Relaxed surfaces of Sc6Hf21C25 (R-3m)

Miller indices refer to the conventional cell with roughly a = 9.8 Å, c = 24.0 Å. A slab's termination, or an adsorbate's site, needn't be the most stable one. Unless it was free, the lattice is the bulk crystal's, which may come from another functional.

A (01-12) slab (50 C, 42 Hf and 12 Sc atoms), relaxed in PBEsol:
104
Lattice="9.7834 0 0 0 9.7939 0 0 0 26.6056" pbc="T T F"
C 1.71 1.674 7.48
C 8.074 1.674 7.48
C 4.892 4.878 7.504
C 1.678 8.134 7.517
C 8.106 8.134 7.517
Hf 0 3.245 7.631
Hf 3.165 3.346 7.62
Hf 6.619 3.346 7.62
C 1.638 4.891 7.565
C 8.146 4.891 7.565
Hf 0 6.539 7.643
Hf 3.246 6.527 7.614
Hf 6.538 6.527 7.614
C 4.892 8.185 7.566
Hf 3.134 9.704 7.611
Hf 6.649 9.704 7.611
Sc 0 9.784 7.573
C 0 0.006 9.822
C 3.298 0.002 9.812
C 6.485 0.002 9.812
Sc 1.617 1.628 9.843
Sc 8.166 1.628 9.843
C 0 3.284 9.829
C 3.276 3.275 9.802
C 6.507 3.275 9.802
C 0 6.501 9.84
C 3.282 6.525 9.832
C 6.501 6.525 9.832
Hf 4.892 8.169 9.768
Hf 4.892 1.628 9.929
Hf 1.622 4.892 9.873
Hf 4.892 4.902 9.869
Hf 8.161 4.892 9.873
Sc 1.62 8.171 9.869
Sc 8.164 8.171 9.869
Sc 0 0.006 12.144
Hf 3.175 0.071 12.128
Hf 6.609 0.071 12.128
C 4.892 1.619 12.121
Hf 0 3.263 12.149
C 4.892 4.918 12.122
Hf 0 6.558 12.067
C 1.659 1.639 12.17
C 8.125 1.639 12.17
Hf 3.258 3.264 12.158
Hf 6.525 3.264 12.158
C 1.63 4.917 12.159
C 8.154 4.917 12.159
Hf 3.194 6.479 12.158
Hf 6.589 6.479 12.158
C 1.652 8.138 12.178
C 8.131 8.138 12.178
Hf 1.633 1.643 14.447
Hf 8.15 1.643 14.447
C 3.233 3.268 14.435
C 6.55 3.268 14.435
C 3.239 6.564 14.427
C 6.544 6.564 14.427
Hf 1.698 8.223 14.448
Hf 8.086 8.223 14.448
C 3.262 9.785 14.447
C 6.522 9.785 14.447
Hf 4.892 1.644 14.457
C 0 3.288 14.484
Hf 1.717 4.837 14.478
Hf 8.066 4.837 14.478
Sc 4.892 4.901 14.462
Hf 4.892 8.143 14.539
C 0 9.783 14.483
Hf 0 0.006 16.737
Hf 3.27 0.016 16.732
Hf 6.514 0.016 16.732
Hf 0 3.279 16.676
Sc 3.272 6.531 16.736
Sc 6.511 6.531 16.736
C 1.615 1.632 16.804
C 4.892 1.623 16.777
C 8.168 1.632 16.804
Sc 3.274 3.279 16.762
Sc 6.509 3.279 16.762
C 1.594 4.905 16.793
C 4.892 4.902 16.784
C 8.19 4.905 16.793
Hf 0 6.532 16.838
C 1.609 8.177 16.773
C 4.892 8.2 16.766
C 8.174 8.177 16.773
C 3.254 0.016 19.041
C 6.529 0.016 19.041
Hf 1.727 1.561 18.986
Hf 8.057 1.561 18.986
Hf 4.892 1.663 18.974
Sc 4.892 4.917 19.032
Hf 1.757 4.997 18.994
Hf 8.026 4.997 18.994
C 0 6.517 19.039
Hf 1.646 8.174 18.992
Hf 4.892 8.162 18.962
Hf 8.137 8.174 18.992
C 0 0.03 19.101
C 3.182 3.234 19.125
C 6.602 3.234 19.125
C 3.214 6.567 19.088
C 6.569 6.567 19.088
